Relaxed crystal structures

CaH4P2O8 (P-1), relaxed in r2SCAN:
{"group": "P-1", "cell": {"a": 5.552, "b": 7.545, "c": 8.228, "alpha": 110.09, "beta": 109.11, "gamma": 93.42}, "sites": [["Ca", "2i", 0.1872, 0.8133, 0.4178], ["H", "1a", 0, 0, 0], ["H", "1h", 0.5, 0.5, 0.5], ["H", "2i", 0.1437, 0.6243, 0.7704], ["H", "2i", 0.2379, 0.4836, 0.008], ["H", "2i", 0.4119, 0.1766, 0.0627], ["P", "2i", 0.1724, 0.2345, 0.3115], ["P", "2i", 0.4834, 0.243, 0.8418], ["O", "2i", 0.0344, 0.4158, 0.3217], ["O", "2i", 0.0416, 0.1021, 0.3723], ["O", "2i", 0.1623, 0.1376, 0.1111], ["O", "2i", 0.234, 0.3196, 0.8137], ["O", "2i", 0.2779, 0.6031, 0.1223], ["O", "2i", 0.4356, 0.7888, 0.9683], ["O", "2i", 0.4561, 0.3286, 0.4423], ["O", "2i", 0.4887, 0.0731, 0.6813]]}

CaBe(PO4)(OH) (P21/c), relaxed in r2SCAN:
{"group": "P2_1/c", "cell": {"a": 4.811, "b": 7.639, "c": 9.806, "beta": 90.03}, "sites": [["Ca", "4e", 0.9983, 0.1103, 0.3313], ["P", "4e", 0.4708, 0.271, 0.0811], ["Be", "4e", 0.5374, 0.4132, 0.3387], ["O", "4e", 0.2478, 0.4001, 0.0385], ["O", "4e", 0.6552, 0.2841, 0.4592], ["O", "4e", 0.6661, 0.3438, 0.1939], ["O", "4e", 0.3262, 0.106, 0.1407], ["O", "4e", 0.2045, 0.4124, 0.3334], ["H", "4e", 0.1339, 0.4558, 0.4189]]}

KCaY(PO4)2 (P64), relaxed in r2SCAN:
{"group": "P6_4", "cell": {"a": 6.897, "c": 12.721}, "sites": [["K", "3a", 0, 0, 0.25], ["Ca", "3b", 0.5, 0, -0.007], ["Y", "3b", 0.5, 0, 0.4876], ["P", "3b", 0.5, 0, 0.2458], ["P", "3b", 0.5, 0, 0.7318], ["O", "6c", 0.4392, 0.1409, 0.1739], ["O", "6c", 0.3003, 0.8656, 0.3202], ["O", "6c", 0.435, 0.134, 0.6566], ["O", "6c", 0.2983, 0.8584, 0.8036]]}

CaTh(PO4)2 (P21), relaxed in r2SCAN:
{"group": "P2_1", "cell": {"a": 6.663, "b": 6.98, "c": 6.433, "beta": 103.91}, "sites": [["Ca", "2a", 0.0275, 0.159, 0.8465], ["Th", "2a", 0.4643, 0.8457, 0.652], ["P", "2a", 0.0576, 0.1652, 0.359], ["P", "2a", 0.4481, 0.8398, 0.1327], ["O", "2a", 0.0052, 0.0137, 0.1853], ["O", "2a", 0.5045, 0.998, 0.3063], ["O", "2a", 0.1496, 0.3429, 0.2704], ["O", "2a", 0.3732, 0.673, 0.2543], ["O", "2a", 0.2296, 0.101, 0.5561], ["O", "2a", 0.2791, 0.8982, 0.9367], ["O", "2a", 0.874, 0.2163, 0.4553], ["O", "2a", 0.6277, 0.7888, 0.0336]]}

CaTh(PO4)2 (I-4m2), relaxed in r2SCAN:
{"group": "I-4m2", "cell": {"a": 7.046, "c": 6.177}, "sites": [["Ca", "2a", 0, 0, 0], ["Th", "2c", 0, 0.5, 0.25], ["P", "2b", 0, 0, 0.5], ["P", "2d", 0, 0.5, 0.75], ["O", "8i", 0.1734, 0, 0.6524], ["O", "8i", 0.3284, 0, 0.0947]]}

CaTh(AsO4)(PO4) (I-4m2), relaxed in r2SCAN:
{"group": "I-4m2", "cell": {"a": 7.188, "c": 6.259}, "sites": [["Ca", "2a", 0, 0, 0], ["Th", "2c", 0, 0.5, 0.25], ["As", "2b", 0, 0, 0.5], ["P", "2d", 0, 0.5, 0.75], ["O", "8i", 0.1816, 0, 0.6695], ["O", "8i", 0.3315, 0, 0.0961]]}

CaZr(PO4)2 (I-4m2), relaxed in r2SCAN:
{"group": "I-4m2", "cell": {"a": 6.777, "c": 5.874}, "sites": [["Ca", "2a", 0, 0, 0], ["Zr", "2c", 0, 0.5, 0.25], ["P", "2b", 0, 0, 0.5], ["P", "2d", 0, 0.5, 0.75], ["O", "8i", 0.1835, 0, 0.656], ["O", "8i", 0.3285, 0, 0.0789]]}

CaZr(AsO4)(PO4) (I-4m2), relaxed in r2SCAN:
{"group": "I-4m2", "cell": {"a": 6.872, "c": 6.002}, "sites": [["Ca", "2a", 0, 0, 0], ["Zr", "2c", 0, 0.5, 0.25], ["As", "2b", 0, 0, 0.5], ["P", "2d", 0, 0.5, 0.75], ["O", "8i", 0.1938, 0, 0.6715], ["O", "8i", 0.3299, 0, 0.0827]]}

CaZr(PO4)2 (Pnma), relaxed in r2SCAN:
{"group": "Pnma", "cell": {"a": 6.239, "b": 6.736, "c": 14.58}, "sites": [["Ca", "4c", 0.0538, 0.25, 0.1484], ["Zr", "4c", 0.1766, 0.25, 0.609], ["P", "4c", 0.0434, 0.25, 0.3837], ["P", "4c", 0.1328, 0.25, 0.8527], ["O", "4c", 0.1725, 0.25, 0.7494], ["O", "4c", 0.1834, 0.25, 0.2979], ["O", "4c", 0.1991, 0.25, 0.4667], ["O", "4c", 0.343, 0.25, 0.9045], ["O", "8d", 0.0149, 0.5768, 0.1193], ["O", "8d", 0.1086, 0.5693, 0.6131]]}

CaTh(PO4)2 (Pc), relaxed in r2SCAN:
{"group": "Pn", "cell": {"a": 6.773, "b": 6.867, "c": 6.423, "beta": 103.68}, "sites": [["Ca", "2a", 0.2815, 0.9083, 0.1], ["Th", "2a", 0.7128, 0.5996, 0.9028], ["P", "2a", 0.2934, 0.9108, 0.6209], ["P", "2a", 0.6889, 0.5897, 0.3927], ["O", "2a", 0.2506, 0.7494, 0.4469], ["O", "2a", 0.7468, 0.7469, 0.5647], ["O", "2a", 0.3669, 0.0921, 0.5157], ["O", "2a", 0.6072, 0.4216, 0.5102], ["O", "2a", 0.4708, 0.8483, 0.8089], ["O", "2a", 0.5244, 0.6416, 0.1915], ["O", "2a", 0.1164, 0.9525, 0.7199], ["O", "2a", 0.8693, 0.5361, 0.2957]]}

CaTh(PO4)2 (Pnma), relaxed in r2SCAN:
{"group": "Pnma", "cell": {"a": 6.28, "b": 7.047, "c": 14.179}, "sites": [["Ca", "4c", 0.0984, 0.25, 0.1309], ["Th", "4c", 0.1147, 0.25, 0.6227], ["P", "4c", 0.096, 0.25, 0.3727], ["P", "4c", 0.1085, 0.25, 0.877], ["O", "4c", 0.2508, 0.25, 0.7873], ["O", "4c", 0.2453, 0.25, 0.2891], ["O", "4c", 0.2282, 0.25, 0.4646], ["O", "4c", 0.2646, 0.25, 0.9599], ["O", "8d", 0.0429, 0.5785, 0.1227], ["O", "8d", 0.0533, 0.5747, 0.6274]]}

CaTh(PO4)2 (Pmmn), relaxed in r2SCAN:
{"group": "Pmmn", "origin": 2, "cell": {"a": 7.077, "b": 7.09, "c": 6.241}, "sites": [["Ca", "2b", 0.25, 0.75, 0.0991], ["Th", "2a", 0.25, 0.25, 0.6145], ["P", "2b", 0.25, 0.75, 0.5938], ["P", "2a", 0.25, 0.25, 0.1117], ["O", "4e", 0.25, 0.5744, 0.7372], ["O", "4f", 0.0757, 0.75, 0.4459], ["O", "4e", 0.25, 0.0777, 0.2615], ["O", "4f", 0.0791, 0.25, 0.9579]]}
